Relaxed structures: amorphous Zn67W20Ge8Mg5 oxide

A learned potential made each cell by melting and quenching, and DFT then relaxed it at 0 K.

A cell of the glass, with its volume free (Ge3Mg2O59W8Zn27), relaxed in r2SCAN+rVV10:
99
Lattice="10.8005 0 0 0 10.8005 0 0 0 10.8005" pbc="T T T"
Zn 1.415 0.628 0.108
O 5.663 1.279 0.063
O 6.983 8.152 0.093
O 9.877 8.564 0.078
O 1.498 7.57 0.204
O 7.512 5.18 0.303
Zn 7.683 1.015 0.588
Mg 4.559 2.688 1.03
O 10.107 4.33 1.131
Zn 5.887 9.367 1.088
O 2.508 10.141 1.136
Zn 1.462 3.289 1.218
O 2.811 1.84 1.414
Zn 7.315 6.756 1.381
O 10.514 0.545 1.477
O 2.264 4.994 1.46
W 3.784 5.937 1.497
Zn 1.673 8.591 1.857
Zn 9.292 9.412 1.863
O 7.521 10.406 1.895
O 4.819 4.466 1.959
O 5.454 6.915 2.099
O 8.465 2.175 2.308
Ge 3.34 0.384 2.389
O 4.72 9.817 2.554
O 2.991 7.243 2.737
O 8.251 7.775 2.703
O 4.876 1.548 2.783
W 10.026 1.547 2.886
O 0.542 2.788 2.868
O 0.116 8.869 2.908
Zn 10.048 4.452 3.172
Zn 6.3 0.295 3.29
Zn 6.078 5.398 3.379
Zn 9.906 7.336 3.539
O 8.008 4.784 3.552
Zn 4.628 8.149 3.569
O 2.344 0.199 3.84
O 0.214 5.861 3.927
O 9.898 0.29 4.215
Zn 1.962 6.61 4.278
Zn 4.63 2.517 4.431
Zn 7.381 7.97 4.463
Zn 0.808 9.797 4.516
O 9.571 3.007 4.623
O 5.868 3.932 4.72
O 5.78 6.896 4.672
O 6.708 9.907 4.847
W 7.706 3.499 4.944
O 7.312 1.716 4.955
O 2.778 3.018 5.085
Mg 8.362 0.146 5.418
O 4.675 0.835 5.5
O 9.003 7.483 5.471
O 1.162 7.946 5.46
O 3.988 8.802 5.455
O 3.076 5.763 5.643
Zn 2.578 1.071 5.674
Zn 10.639 6.522 5.929
W 5.152 9.967 6.199
Zn 5.042 6.422 6.303
O 1.363 10.549 6.328
O 8.091 4.135 6.533
W 2.689 4.171 6.526
O 0.605 4.8 6.57
Zn 10.119 3.354 6.666
Zn 2.253 8.843 6.75
Zn 8.516 8.47 7.025
O 4.324 4.035 7.145
O 6.343 8.942 7.133
O 9.048 10.292 7.065
O 2.133 2.439 7.463
Zn 0.042 0.328 7.581
O 4.177 10.32 7.679
O 9.806 1.919 7.764
O 5.126 6.484 8.114
O 6.229 1.027 8.161
Zn 8.259 0.948 8.326
O 0.006 7.329 8.432
O 2.272 4.686 8.532
Zn 0.517 5.432 8.528
O 2.453 8.342 8.576
O 8.086 7.736 8.692
Zn 6.024 7.896 8.947
O 9.638 4.785 9.132
Zn 4.29 5.149 9.103
Ge 2.523 2.829 9.2
W 4.994 0.464 9.351
O 0.638 10.237 9.4
O 3.277 1.087 9.463
W 0.947 8.416 9.544
O 5.15 9.569 9.933
O 8.095 10.555 9.868
O 3.971 3.494 10.042
Ge 8.393 8.834 10.003
O 1.112 2.546 10.229
O 8.312 2.513 10.313
W 8.902 4.172 10.622
O 4.046 6.435 10.645

A cell of the glass, with its volume free (Ge3Mg2O59W8Zn27), relaxed in r2SCAN+rVV10:
99
Lattice="10.8598 0 0 0 10.8598 0 0 0 10.8598" pbc="T T T"
O 5.605 6.157 0.004
W 9.733 8.215 0.119
Zn 6.574 2.227 0.182
Zn 9.323 2.508 0.198
O 10.2 6.527 0.29
O 5.487 0.549 0.402
O 7.97 8.329 0.445
Ge 6.623 9.788 0.537
Zn 7.03 5.109 0.627
O 3.149 5.101 0.655
W 4.25 7.142 0.729
O 5.192 8.723 0.76
O 2.617 10.355 0.831
O 2.897 2.636 1.203
O 5.564 3.463 1.373
Zn 0.993 2.705 1.649
W 0.943 10.097 1.628
Zn 4.006 0.521 1.701
O 0.302 0.871 1.737
O 8.147 2.144 1.714
O 10.176 9.086 1.797
W 3.965 4.012 1.919
O 2.954 7.586 1.941
O 7.276 10.307 2.034
O 8.063 5.324 2.148
O 4.765 5.83 2.408
Zn 8.964 3.683 2.572
Mg 6.879 1.192 3.04
O 0.11 3.631 2.998
O 4.864 1.186 3.201
O 1.621 9.685 3.234
O 5.32 8.372 3.571
Zn 7.041 9.194 3.643
O 3.487 3.794 3.652
Zn 2.115 7.807 3.664
O 0.27 7.165 3.828
Zn 7.654 5.973 3.884
Zn 0.033 5.3 4.007
Ge 4.853 6.783 3.961
O 8.324 7.796 4.225
O 9.083 4.596 4.473
O 7.343 0.031 4.563
O 6.943 2.788 4.567
Zn 3.858 1.707 4.693
O 3.25 6.624 4.684
Ge 9.953 8.113 4.746
Zn 0.62 2.692 4.752
O 10.34 9.822 4.839
O 1.989 1.422 4.93
O 5.988 5.91 4.961
Zn 1.268 10.572 5.089
O 9.657 2.062 5.199
Zn 2.841 4.842 5.247
Zn 8.997 0.151 5.582
W 8.27 3.288 5.604
O 0.969 4.514 5.556
O 2.561 9.214 5.705
Zn 6.235 0.151 6.097
O 10.141 7.514 6.413
O 5.207 9.374 6.444
O 4.918 1.553 6.473
O 7.8 4.857 6.531
O 3.718 3.878 6.61
Zn 5.943 6.072 6.947
W 3.652 8.804 7.069
O 7.903 10.484 7.163
O 8.105 2.473 7.268
Zn 8.839 6.416 7.31
O 4.083 7.038 7.343
O 0.052 10.676 7.327
Zn 0.477 4.542 7.388
O 0.525 2.583 7.71
Zn 0.056 8.71 7.706
W 4.721 2.946 7.778
O 7.192 7.144 7.901
O 5.8 4.374 8.128
O 1.878 8.371 8.113
Zn 7.583 8.902 8.225
O 9.696 5.02 8.374
Zn 7.757 0.955 8.537
Zn 7.857 4.108 8.499
W 0.173 1.1 8.578
Zn 2.557 6.554 8.617
O 3.794 9.975 8.553
O 6.014 1.833 8.893
O 1.562 5.05 8.96
O 3.527 2.722 9.077
O 9.588 8.534 9.168
Zn 5.08 0.207 9.367
O 1.552 0.685 9.563
O 9.474 1.145 9.576
O 6.902 10.082 9.652
Zn 2.357 9.462 9.824
Zn 10.662 5.035 10.025
O 3.256 7.524 10.144
Mg 2.263 3.676 10.204
O 7.804 3.663 10.352
O 0.627 9.18 10.747
O 0.278 3.282 10.76

A cell of the glass, with its volume free (Ge4Mg2O61W8Zn27), relaxed in r2SCAN+rVV10:
102
Lattice="10.9892 0 0 0 10.9892 0 0 0 10.9892" pbc="T T T"
Mg 8.985 1.802 0.061
O 1.76 7.12 0.097
Zn 6.51 8.167 0.21
W 3.436 0.883 0.334
O 6.914 1.836 0.495
O 2.003 10.746 0.719
Zn 9.06 6.589 0.774
O 8.663 3.633 0.901
O 4.574 8.074 0.934
O 3.75 2.456 1.119
O 7.004 10.336 1.138
Zn 0.441 4.199 1.306
O 5.848 4.303 1.308
O 10.78 9.244 1.437
Zn 3.757 4.429 1.47
O 8.138 8.198 1.454
O 9.199 0.693 1.69
W 7.126 3.146 1.746
W 9.049 9.789 1.693
O 10.404 5.9 1.924
O 4.228 10.913 1.854
Zn 1.237 6.743 1.972
O 2.084 4.942 2.205
Ge 5.925 0.058 2.328
Zn 1.39 9.779 2.396
Mg 4.135 8.798 2.844
Zn 10.441 1.516 2.926
O 6.155 1.728 2.962
O 10.962 3.327 2.968
O 2.144 8.138 3.006
Zn 9.617 4.741 3.299
O 7.743 3.866 3.36
O 0.788 0.245 3.508
O 8.965 9.742 3.491
O 5.826 9.759 3.513
O 4.511 4.421 3.677
Zn 1.675 4.011 3.903
O 2.707 2.285 3.998
Zn 4.651 2.503 4.012
O 8.837 1.545 4.124
O 4.771 7.326 4.185
O 3.281 10.31 4.306
Zn 7.381 9.215 4.404
Ge 2.182 0.678 4.481
O 2.554 5.823 4.829
W 4.374 5.773 4.941
Zn 1.693 7.746 4.851
O 9.336 5.135 5.159
Zn 7.642 4.266 5.29
O 10.985 7.121 5.568
O 4.761 1.519 5.731
O 5.953 4.916 5.733
O 7.481 7.916 5.746
W 8.453 1.117 5.765
O 0.695 4.107 5.758
Zn 4.037 9.578 5.875
O 7.343 10.718 5.875
O 1.794 0.81 6.203
W 10.737 5.565 6.426
O 9.995 0.656 6.5
O 7.775 2.639 6.529
O 2.363 8.644 6.454
Zn 1.115 2.552 6.756
O 4.171 6.122 6.834
O 5.432 9.217 7.057
W 4.043 1.586 7.362
O 2.972 3.005 7.424
W 7.126 8.536 7.389
Zn 1.579 10.158 7.43
Zn 5.756 5.346 7.626
Zn 2.71 7.101 7.648
O 9.521 5.305 7.714
O 1.071 6.046 7.802
O 8.697 9.269 7.878
O 3.506 10.864 7.857
O 6.948 6.92 8.114
O 0.094 2.325 8.339
O 5.422 1.963 8.379
Zn 9.978 0.579 8.454
Zn 7.257 2.663 8.515
O 6.802 4.438 8.935
O 0.305 10.143 8.855
Zn 4.623 9.594 9.001
O 8.344 1.282 9.23
Zn 8.357 5.895 9.159
O 3.601 7.947 9.206
Zn 9.877 8.734 9.36
O 6.502 9.216 9.449
Zn 0.675 6.09 9.729
Ge 0.91 2.582 9.848
O 2.462 1.709 9.876
O 9.934 6.936 9.962
Zn 7.288 10.842 10.127
O 4.696 0.212 10.279
O 0.876 4.229 10.431
Zn 5.923 5.167 10.509
O 9.203 10.097 10.634
O 4.051 5.516 10.752
O 7.348 6.39 10.818
Ge 3.498 7.203 10.809
Zn 0.269 10.657 10.782
O 10.938 1.654 10.982

A cell of the glass, with its volume free (Ge3Mg2O59W8Zn27), relaxed in r2SCAN+rVV10:
99
Lattice="11.2104 0 0 0 11.2104 0 0 0 11.2104" pbc="T T T"
O 0.663 3.268 0.055
O 8.238 3.43 0.132
W 1.642 9.99 0.106
O 1.184 8.291 0.283
O 8.505 9.744 0.343
O 5.513 1.827 0.509
Zn 9.682 0.139 0.725
O 4.97 7.807 0.958
Zn 4.326 0.23 1.213
O 8.079 1.152 1.208
O 0.38 10.791 1.233
Zn 7 10.76 1.181
Zn 9.135 8.243 1.327
O 1.849 5.247 1.496
W 6.33 5.952 1.467
Zn 0.738 6.911 1.589
O 10.096 6.655 1.651
O 2.951 9.876 1.674
Zn 0.446 3.946 1.844
O 7.23 7.485 1.921
Zn 8.195 2.81 2.245
O 4.788 5.447 2.18
O 7.451 4.77 2.263
O 5.623 10.856 2.537
Zn 5.877 8.831 2.718
O 9.925 3.712 2.785
O 9.747 9.421 2.913
Zn 9.197 5.611 2.974
Zn 3.076 5.734 2.978
O 2.043 7.377 2.984
Ge 2.777 8.95 3.196
Zn 0.134 10.462 3.226
O 1.082 3.521 3.708
O 10.659 1.093 3.761
O 7.488 2.016 3.94
O 4.343 8.572 3.897
O 7.344 9.385 3.937
Zn 6.768 0.199 4.033
O 1.69 9.894 4.191
Ge 9.024 8.597 4.316
W 10.835 2.737 4.399
O 8.641 6.85 4.36
O 3.923 5.438 4.814
O 10.912 8.26 4.882
O 6.672 4.591 5.25
Ge 7.595 3.092 5.326
O 9.342 3.567 5.285
Zn 4.212 7.369 5.489
O 5.129 2.562 5.554
Zn 7.401 6.309 5.788
Zn 6.53 9.177 5.796
O 0.425 2.447 6.003
W 4.636 4.24 6.022
O 8.739 9.126 6.012
O 6.662 11.053 6.032
O 2.466 7.839 6.097
W 0.908 8.715 6.141
O 5.954 7.49 6.174
O 1.028 10.421 6.644
O 3.118 3.681 6.831
Zn 8.45 10.888 6.837
O 7.426 2.337 6.895
Zn 5.742 1.259 6.978
Zn 0.614 0.9 7.298
Mg 1.292 3.597 7.32
O 0.295 5.204 7.448
O 8.713 6.341 7.415
O 9.887 0.721 7.517
O 5.307 5.011 7.473
O 0.031 8.042 7.562
Zn 9.297 8.233 7.655
O 4.412 0.948 8.233
Zn 8.752 2.078 8.236
W 9.998 5.431 8.358
O 1.44 2.086 8.551
O 8.685 9.743 8.623
Zn 3.397 2.454 8.65
O 9.512 3.748 8.86
Zn 10.113 10.87 9.232
O 6.09 8.235 9.379
O 6.227 3.324 9.498
Zn 5.045 4.972 9.453
O 7.569 1.001 9.582
O 3.46 3.918 9.8
O 10.332 6.277 9.819
O 0.793 10.513 9.806
Zn 4.282 11.151 9.765
O 3.912 6.643 9.862
Zn 7.308 9.722 9.932
O 3.267 9.345 10.094
O 10.325 1.19 10.421
Mg 1.105 1.523 10.385
W 4.645 8.146 10.423
W 6.937 2.269 10.718
Zn 10.033 3.101 10.759
O 6.313 5.632 10.939
O 5.596 10.278 10.927
O 2.783 0.509 11.118
Zn 2.324 4.475 11.074

A cell of the glass, with its volume free (Ge3Mg2O59W8Zn27), relaxed in r2SCAN+rVV10:
99
Lattice="10.7135 0 0 0 10.7135 0 0 0 10.7135" pbc="T T T"
Ge 3.642 3.329 0.14
O 5.842 10.183 0.103
O 10.25 5.781 0.249
O 8.262 7.826 0.269
Zn 0.849 1.293 0.374
O 2.266 4.384 0.395
W 1.423 8.808 0.409
O 6.816 2.288 0.597
W 7.457 9.549 0.595
O 1.92 7.059 0.841
O 9.978 2.191 0.887
W 8.644 6.087 0.851
O 3.255 9.204 0.93
Zn 3.587 0.354 1.316
O 4.78 6.007 1.506
Zn 4.661 7.972 1.501
O 8.377 10.538 1.737
O 4.234 3.171 1.808
O 0.452 9.351 1.777
O 8.578 4.322 1.857
Zn 2.795 5.756 1.927
O 1.903 1.175 2.039
O 6.42 8.637 2.061
Zn 6.109 2.476 2.3
Ge 9.814 3.136 2.341
O 5.043 0.612 2.624
O 8.537 6.672 2.58
Zn 2.426 2.903 2.821
O 0.568 3.797 3.029
Zn 5.167 4.95 3.128
O 3.469 7.497 3.224
Zn 1.163 10.614 3.283
Zn 8.894 0.442 3.524
O 3.248 4.83 3.599
Zn 7.166 7.8 3.649
O 9.083 2.337 3.728
Zn 7.821 5.025 3.657
O 6.422 3.486 3.875
O 3.005 10.262 4.244
W 5.464 10.548 4.214
O 6.265 6.149 4.264
O 7.218 10.541 4.259
O 1.167 8.265 4.378
O 10.426 10.555 4.537
W 2.909 8.431 4.61
O 2.472 2.612 4.823
O 5.07 8.877 4.779
Zn 10.671 3.872 4.946
Ge 2.83 4.3 5.226
O 8.331 7.95 5.185
O 8.914 4.658 5.259
Zn 10.132 8.738 5.304
O 5.064 0.975 5.526
Mg 7.612 3.094 5.506
O 1.339 5.086 5.648
Zn 3.012 1.22 5.995
Zn 5.727 5.5 5.962
Zn 9.175 6.313 6.14
Zn 0.062 0.56 6.335
O 3.116 7.648 6.256
O 8.277 1.448 6.396
O 4.051 4.572 6.422
O 0.017 2.684 6.674
O 10.662 7.442 6.716
Zn 7.229 8.145 6.797
O 1.767 0.161 6.96
Zn 1.511 6.439 7.014
O 6.655 4.136 7.077
O 5.523 7.11 7.147
O 6.82 9.905 7.339
O 9.491 9.897 7.316
Zn 5.227 0.25 7.549
O 3.946 1.68 7.748
Zn 4.97 3.32 7.77
W 8.206 0.456 7.892
O 8.309 6.884 7.904
W 4.185 7.701 8.237
O 3.989 9.467 8.251
W 10.668 3.206 8.403
O 0.713 4.84 8.398
Zn 7.698 5.128 8.399
Zn 9.825 8.159 8.364
O 6.707 1.396 8.597
O 2.677 6.733 8.63
Zn 2.474 0.675 8.702
O 9.487 1.477 8.847
O 9.068 3.858 9.064
O 1.199 2.328 9.364
O 4.697 4.049 9.625
O 8.226 10.081 9.727
O 5.031 7.419 9.791
O 0.395 8.051 9.785
Mg 1.347 5.881 10.043
Zn 5.64 1.32 10.191
O 1.53 10.432 10.153
O 3.681 1.567 10.449
Zn 8.42 2.476 10.411
O 7.357 5.389 10.436
Zn 5.438 5.597 10.5

A cell of the glass, with its volume free (Ge3Mg2O58W8Zn26), relaxed in r2SCAN+rVV10:
97
Lattice="10.875 0 0 0 10.875 0 0 0 10.875" pbc="T T T"
Zn 0.749 10.628 0.189
Zn 1.631 2.322 0.482
O 6.195 6.694 0.592
O 1.537 8.69 0.554
O 6.323 1.209 1.003
O 2.366 0.598 1.1
W 0.888 7.155 1.107
O 9.725 3.579 1.263
O 10.006 7.252 1.284
O 7.355 9.289 1.343
O 4.661 9.896 1.263
Zn 5.313 2.908 1.386
O 3.921 5.518 1.557
O 10.404 10.131 1.687
W 6.202 10.506 1.905
O 1.729 3.516 1.96
W 5.547 6.063 2.104
Zn 8.464 7.936 2.172
O 6.066 4.338 2.579
O 1.637 6.805 2.69
Zn 2.723 10.72 2.71
O 4.064 2.595 2.788
O 8.055 0.58 2.922
O 7.457 6.45 2.876
O 10.473 1.558 3.226
Zn 10.082 3.454 3.174
W 9.785 10.812 3.198
O 4.953 7.196 3.419
W 2.41 3.034 3.555
O 5.79 10.616 3.695
Zn 2.971 7.576 3.838
O 8.769 9.063 3.795
O 3.069 9.466 3.951
O 2.119 1.352 4.157
Ge 8.093 5.527 4.238
O 8.52 3.831 4.279
O 0.833 3.889 4.306
Zn 7.071 1.249 4.407
Zn 5.258 3.941 4.361
O 9.621 6.331 4.496
O 10.776 10.259 4.691
O 3.364 4.018 4.881
Zn 10.161 8.266 5.009
Zn 4.458 9.911 5.14
O 6.187 2.597 5.282
O 6.602 5.429 5.313
Zn 0.384 5.509 5.267
Zn 7.563 9.184 5.3
Zn 5.401 6.941 5.513
O 0.878 7.379 5.522
Zn 1.221 0.381 5.744
O 3.497 7.193 5.744
O 7.937 0.169 5.917
O 5.901 8.725 6.042
Mg 7.645 3.601 6.311
Ge 2.125 7.906 6.63
O 8.77 8.089 6.578
O 2.041 9.659 6.611
O 4.543 0.111 6.728
Mg 2.525 3.578 6.688
Zn 5.263 1.837 6.828
O 9.171 2.414 6.807
O 1.343 1.914 6.991
O 1.043 4.821 7.008
O 8.741 5.168 7.033
Zn 10.719 3.346 7.237
W 8.363 0.862 7.581
O 4.157 3.227 7.662
O 6.921 2.239 7.81
W 8.629 6.764 7.819
Zn 5.749 9.649 7.817
O 9.953 0.185 8.011
Zn 3.124 10.487 7.992
O 2.104 7.274 8.255
O 7.059 6.868 8.637
O 7.216 10.639 8.571
Zn 0.692 1.148 8.687
Zn 0.805 5.811 8.709
O 10.008 6.898 8.921
Zn 3.935 7.449 9.083
O 4.346 9.242 9.085
O 10.599 3.991 9.217
Ge 4.182 2.842 9.364
O 4.429 5.728 9.42
O 1.906 10.732 9.442
O 4.582 1.125 9.535
Zn 6.553 1.468 9.794
O 8.49 1.803 9.786
Zn 6.306 5.378 9.888
O 2.671 3.35 10.07
O 8.077 4.464 10.126
W 9.41 3.277 10.395
O 5.513 3.447 10.409
O 0.051 1.693 10.485
Zn 3.582 10.564 10.572
Zn 3.152 5.131 10.718
O 1.344 5.922 10.719
